Relaxed surfaces of TiTaMo (C2/m)

Miller indices refer to the conventional cell with roughly a = 9.7 Å, b = 4.5 Å, c = 5.6 Å, beta = 124.7°. A slab's termination, or an adsorbate's site, needn't be the most stable one. Unless it was free, the lattice is the bulk crystal's, which may come from another functional.

A (010) slab (8 Mo, 8 Ta and 8 Ti atoms), relaxed in r2SCAN:
24
Lattice="5.5825 0 0 0.0216 8.0045 0 0 0 21.6288" pbc="T T F"
Ti 1.391 0.205 7.506
Ti 4.214 7.8 7.506
Ta 3.197 2.605 7.584
Mo 0.441 2.775 7.566
Mo 5.163 5.23 7.566
Ta 2.407 5.4 7.584
Mo 2.372 1.308 9.68
Ta 5.168 1.394 9.657
Ti 1.411 3.895 9.706
Ti 4.193 4.11 9.706
Ta 0.436 6.61 9.657
Mo 3.232 6.697 9.68
Ti 1.391 0.107 11.922
Mo 0.43 2.695 11.949
Mo 5.174 5.31 11.949
Ti 4.213 7.897 11.922
Ta 3.216 2.608 11.972
Ta 2.388 5.397 11.972
Ta 5.187 1.397 14.044
Ta 0.417 6.607 14.044
Mo 2.361 1.228 14.063
Ti 1.411 3.798 14.123
Ti 4.193 4.207 14.123
Mo 3.243 6.777 14.063

A (010) slab with H added as an adsorbate (1 H, 16 Mo, 16 Ta and 16 Ti atoms), relaxed in r2SCAN with the first 24 atoms held:
49
Lattice="-5.5609 8.0045 0 -5.6041 -8.0045 0 0 0 21.6288" pbc="T T F"
Mo -5.163 -5.23 6.316
Mo -6.023 -2.775 6.316
Ta -8.78 -2.605 6.334
Ta -3.197 -2.605 6.334
Ti -6.973 -0.205 6.256
Ti -1.391 -0.205 6.256
Ti -9.774 0.205 6.256
Ti -4.192 0.205 6.256
Ta -7.968 2.605 6.334
Ta -2.385 2.605 6.334
Mo -5.142 2.775 6.316
Mo -6.002 5.23 6.316
Ta -6.018 -6.61 8.407
Ta -5.168 -1.394 8.407
Mo -7.954 -1.308 8.43
Mo -2.372 -1.308 8.43
Mo -8.793 1.308 8.43
Mo -3.211 1.308 8.43
Ta -5.997 1.394 8.407
Ta -5.147 6.61 8.407
Ti -4.193 -4.11 8.456
Ti -6.994 -3.895 8.456
Ti -4.171 3.895 8.456
Ti -6.972 4.11 8.456
Mo -5.177 -5.308 10.7
Mo -6.013 -2.692 10.715
Ta -8.798 -2.605 10.728
Ta -3.217 -2.606 10.724
Ti -6.972 -0.114 10.677
Ti -1.392 -0.107 10.668
Ti -9.781 0.115 10.669
Ti -4.186 0.11 10.662
Ta -7.948 2.604 10.723
Ta -2.363 2.608 10.712
Mo -5.147 2.692 10.692
Mo -5.99 5.311 10.698
Ta -6.01 -6.604 12.796
Ta -5.173 -1.414 12.832
Mo -7.96 -1.21 12.82
Mo -2.368 -1.22 12.814
Mo -8.821 1.237 12.822
Mo -3.22 1.22 12.807
Ta -5.967 1.396 12.781
Ta -5.169 6.61 12.79
Ti -4.173 -4.226 12.868
Ti -6.991 -3.802 12.902
Ti -4.166 3.772 12.869
Ti -6.955 4.198 12.873
H -6.67 -2.133 13.97

A (010) slab with H added as an adsorbate (1 H, 16 Mo, 16 Ta and 16 Ti atoms), relaxed in r2SCAN with the first 24 atoms held:
49
Lattice="-5.5609 8.0045 0 -5.6041 -8.0045 0 0 0 21.6288" pbc="T T F"
Mo -5.163 -5.23 6.316
Mo -6.023 -2.775 6.316
Ta -8.78 -2.605 6.334
Ta -3.197 -2.605 6.334
Ti -6.973 -0.205 6.256
Ti -1.391 -0.205 6.256
Ti -9.774 0.205 6.256
Ti -4.192 0.205 6.256
Ta -7.968 2.605 6.334
Ta -2.385 2.605 6.334
Mo -5.142 2.775 6.316
Mo -6.002 5.23 6.316
Ta -6.018 -6.61 8.407
Ta -5.168 -1.394 8.407
Mo -7.954 -1.308 8.43
Mo -2.372 -1.308 8.43
Mo -8.793 1.308 8.43
Mo -3.211 1.308 8.43
Ta -5.997 1.394 8.407
Ta -5.147 6.61 8.407
Ti -4.193 -4.11 8.456
Ti -6.994 -3.895 8.456
Ti -4.171 3.895 8.456
Ti -6.972 4.11 8.456
Mo -5.175 -5.31 10.71
Mo -6.011 -2.697 10.695
Ta -8.799 -2.606 10.719
Ta -3.215 -2.614 10.717
Ti -6.976 -0.108 10.679
Ti -1.395 -0.119 10.665
Ti -9.786 0.112 10.691
Ti -4.19 0.106 10.668
Ta -7.948 2.608 10.728
Ta -2.366 2.604 10.722
Mo -5.15 2.694 10.7
Mo -5.99 5.309 10.697
Ta -6 -6.574 12.84
Ta -5.178 -1.397 12.779
Mo -7.937 -1.235 12.823
Mo -2.34 -1.241 12.81
Mo -8.764 1.205 12.801
Mo -3.225 1.224 12.807
Ta -5.961 1.398 12.807
Ta -5.174 6.614 12.794
Ti -4.22 -4.204 12.899
Ti -6.999 -3.785 12.88
Ti -4.179 3.808 12.875
Ti -6.967 4.213 12.876
H -5.744 -4.94 13.925

A (010) slab with N added as an adsorbate (16 Mo, 1 N, 16 Ta and 16 Ti atoms), relaxed in r2SCAN with the first 24 atoms held:
49
Lattice="-5.5609 8.0045 0 -5.6041 -8.0045 0 0 0 21.6288" pbc="T T F"
Mo -5.163 -5.23 6.316
Mo -6.023 -2.775 6.316
Ta -8.78 -2.605 6.334
Ta -3.197 -2.605 6.334
Ti -6.973 -0.205 6.256
Ti -1.391 -0.205 6.256
Ti -9.774 0.205 6.256
Ti -4.192 0.205 6.256
Ta -7.968 2.605 6.334
Ta -2.385 2.605 6.334
Mo -5.142 2.775 6.316
Mo -6.002 5.23 6.316
Ta -6.018 -6.61 8.407
Ta -5.168 -1.394 8.407
Mo -7.954 -1.308 8.43
Mo -2.372 -1.308 8.43
Mo -8.793 1.308 8.43
Mo -3.211 1.308 8.43
Ta -5.997 1.394 8.407
Ta -5.147 6.61 8.407
Ti -4.193 -4.11 8.456
Ti -6.994 -3.895 8.456
Ti -4.171 3.895 8.456
Ti -6.972 4.11 8.456
Ti -6.944 -0.078 10.619
Mo -5.189 -5.304 10.703
Mo -6.019 -2.679 10.722
Ta -8.792 -2.615 10.739
Ta -3.224 -2.605 10.716
Ti -1.372 -0.122 10.686
Ti -9.757 0.109 10.697
Ti -4.169 0.111 10.663
Ta -7.954 2.623 10.706
Ta -2.36 2.595 10.718
Mo -5.155 2.675 10.662
Mo -5.988 5.296 10.699
Ta -6.019 -6.602 12.807
Ta -5.126 -1.393 12.827
Mo -2.379 -1.218 12.82
Mo -3.164 1.188 12.819
Mo -8.812 1.33 12.823
Ta -5.971 1.385 12.793
Ta -5.071 6.531 12.799
Ti -4.215 -4.205 12.868
Ti -7.112 -3.767 12.885
Mo -7.774 -1.012 12.874
Ti -4.284 3.678 12.917
Ti -7.013 4.196 12.873
N -8.899 -2.658 13.127

A (010) slab with N added as an adsorbate (16 Mo, 1 N, 16 Ta and 16 Ti atoms), relaxed in r2SCAN with the first 24 atoms held:
49
Lattice="-5.5609 8.0045 0 -5.6041 -8.0045 0 0 0 21.6288" pbc="T T F"
Mo -5.163 -5.23 6.316
Mo -6.023 -2.775 6.316
Ta -8.78 -2.605 6.334
Ta -3.197 -2.605 6.334
Ti -6.973 -0.205 6.256
Ti -1.391 -0.205 6.256
Ti -9.774 0.205 6.256
Ti -4.192 0.205 6.256
Ta -7.968 2.605 6.334
Ta -2.385 2.605 6.334
Mo -5.142 2.775 6.316
Mo -6.002 5.23 6.316
Ta -6.018 -6.61 8.407
Ta -5.168 -1.394 8.407
Mo -7.954 -1.308 8.43
Mo -2.372 -1.308 8.43
Mo -8.793 1.308 8.43
Mo -3.211 1.308 8.43
Ta -5.997 1.394 8.407
Ta -5.147 6.61 8.407
Ti -4.193 -4.11 8.456
Ti -6.994 -3.895 8.456
Ti -4.171 3.895 8.456
Ti -6.972 4.11 8.456
Mo -5.179 -5.307 10.685
Mo -6.014 -2.699 10.693
Ta -8.807 -2.609 10.723
Ta -3.221 -2.6 10.725
Ti -6.984 -0.13 10.678
Ti -1.392 -0.111 10.664
Ti -9.773 0.11 10.663
Ti -4.198 0.112 10.686
Ta -7.943 2.609 10.744
Ta -2.374 2.604 10.725
Mo -5.159 2.696 10.684
Mo -5.992 5.294 10.717
Ta -6.004 -6.614 12.779
Ta -5.188 -1.427 12.803
Mo -7.941 -1.253 12.82
Mo -2.386 -1.184 12.827
Mo -8.839 1.23 12.802
Mo -3.155 1.201 12.797
Ta -5.181 6.623 12.776
Ti -4.262 -4.189 12.863
Ti -6.992 -3.789 12.876
Ta -6.039 1.461 12.88
Ti -4.232 3.823 12.98
Ti -7.056 4.239 13.047
N -5.737 3.126 13.897
